Relaxed structures: Fm-3m Ar(111) on I4/mmm Ca4P2O(001)

5 cells of Ar(111) on 3 of Ca4P2O(001), with [1-21] along [1-10]; the film is strained by +3.9% and +0.0% in the plane and −1.5% along its normal. The learned potential PET-MAD placed the film on the substrate, for up to three pairs of terminations. DFT then relaxed up to 6 Å on each side of the interface, with the rest of the substrate held and the rest of the film rigid, and the same atoms of each slab alone.

The interface (Ar35Ca36O9P18), relaxed in r2SCAN+rVV10:
98
Lattice="4.4829 4.4829 0 -8.9659 4.4829 0 0 0 56" pbc="T T F"
Ca 0.002 0.005 7.222
Ca -4.48 4.488 7.222
Ca 0.002 4.488 7.222
P -2.247 2.239 7.671
P 2.236 2.239 7.671
P -2.247 6.722 7.671
Ca -0.003 2.241 9.735
Ca -6.727 4.482 9.732
O -4.484 4.481 9.691
Ca -2.244 4.482 9.732
O -0.001 4.481 9.691
Ca 2.239 4.482 9.732
O 4.482 4.481 9.691
Ca -4.486 6.724 9.735
Ca -0.003 6.724 9.735
P -2.241 2.241 11.792
P 2.242 2.242 11.792
P -2.242 6.724 11.792
Ca 0 0 12.351
Ca -4.483 4.483 12.351
Ca 0 4.483 12.351
Ca -2.241 2.241 14.655
Ca 2.242 2.242 14.655
Ca -2.242 6.724 14.655
P 0 0 15.214
P -4.483 4.483 15.214
P 0 4.483 15.214
Ca -4.483 2.241 17.255
O -2.241 2.241 17.255
Ca 0 2.241 17.255
O 2.242 2.242 17.255
Ca -6.724 4.483 17.255
Ca -2.241 4.483 17.255
Ca 2.241 4.483 17.255
Ca -4.483 6.724 17.255
O -2.242 6.724 17.255
P 0 0 19.296
P -4.483 4.483 19.296
P 0 4.483 19.296
Ca -2.241 2.241 19.855
Ca 2.242 2.242 19.855
Ca -2.242 6.724 19.855
Ca 0 0 22.159
Ca -4.483 4.483 22.159
Ca 0 4.483 22.159
P -2.241 2.241 22.718
P 2.242 2.242 22.718
P -2.242 6.724 22.718
Ca -0.001 2.24 24.782
Ca -6.725 4.482 24.783
O -4.483 4.482 24.845
Ca -2.242 4.482 24.784
O -0.001 4.481 24.841
Ca 2.24 4.481 24.783
O 4.482 4.481 24.841
Ca -4.484 6.723 24.785
Ca 0 6.723 24.783
P -2.242 2.238 26.832
P 2.238 2.24 26.832
P -2.239 6.726 26.835
Ca -4.487 4.477 27.271
Ca -0.002 4.475 27.274
Ca 4.477 4.481 27.274
Ar -0.29 3.276 30.538
Ar 3.299 4.172 30.533
Ar -3.977 2.33 30.687
Ar -6.601 4.951 30.677
Ar -3.067 5.854 30.79
Ar 0.308 1.161 33.616
Ar 1.22 4.73 33.617
Ar -2.335 3.809 33.667
Ar -5.094 6.568 33.663
Ar -1.456 7.438 33.696
Ar -1.675 1.846 36.638
Ar 1.911 2.742 36.638
Ar -4.365 4.535 36.638
Ar -0.778 5.432 36.638
Ar -3.468 8.122 36.638
Ar -3.767 2.443 39.582
Ar -0.181 3.34 39.582
Ar 3.406 4.237 39.582
Ar -6.457 5.133 39.582
Ar -2.87 6.03 39.582
Ar 0.417 1.248 42.525
Ar -5.859 3.041 42.525
Ar -2.273 3.938 42.525
Ar 1.314 4.834 42.525
Ar -4.963 6.627 42.525
Ar -1.641 1.887 45.624
Ar 1.945 2.784 45.624
Ar -4.331 4.577 45.624
Ar -0.745 5.474 45.624
Ar -3.435 8.164 45.624
Ar -3.729 2.489 48.673
Ar -0.143 3.386 48.673
Ar 3.443 4.282 48.673
Ar -6.419 5.179 48.673
Ar -2.833 6.075 48.673

The strained slab of Fm-3m Ar(111) alone (Ar35), relaxed in r2SCAN+rVV10:
35
Lattice="4.4829 4.4829 0 -8.9659 4.4829 0 0 0 32" pbc="T T F"
Ar -3.67 2.476 6.928
Ar -0.115 3.354 6.925
Ar 3.488 4.273 6.914
Ar -6.378 5.176 6.913
Ar -2.762 6.077 6.926
Ar -2.206 3.928 9.932
Ar 1.358 4.829 9.945
Ar -4.91 6.644 9.931
Ar 0.483 1.249 9.967
Ar -5.811 3.036 9.97
Ar -1.486 1.944 13.052
Ar 2.1 2.84 13.052
Ar -4.176 4.633 13.052
Ar -0.59 5.53 13.052
Ar -3.28 8.22 13.052
Ar -3.578 2.541 15.996
Ar 0.008 3.438 15.996
Ar 3.594 4.335 15.996
Ar -6.268 5.231 15.996
Ar -2.682 6.128 15.996
Ar 0.606 1.346 18.939
Ar -5.67 3.139 18.939
Ar -2.084 4.036 18.939
Ar 1.502 4.932 18.939
Ar -4.774 6.726 18.939
Ar -1.453 1.986 22.038
Ar 2.134 2.882 22.038
Ar -4.143 4.675 22.038
Ar -0.556 5.572 22.038
Ar -3.246 8.262 22.038
Ar -3.541 2.587 25.087
Ar 0.046 3.484 25.087
Ar 3.632 4.38 25.087
Ar -6.23 5.277 25.087
Ar -2.644 6.173 25.087
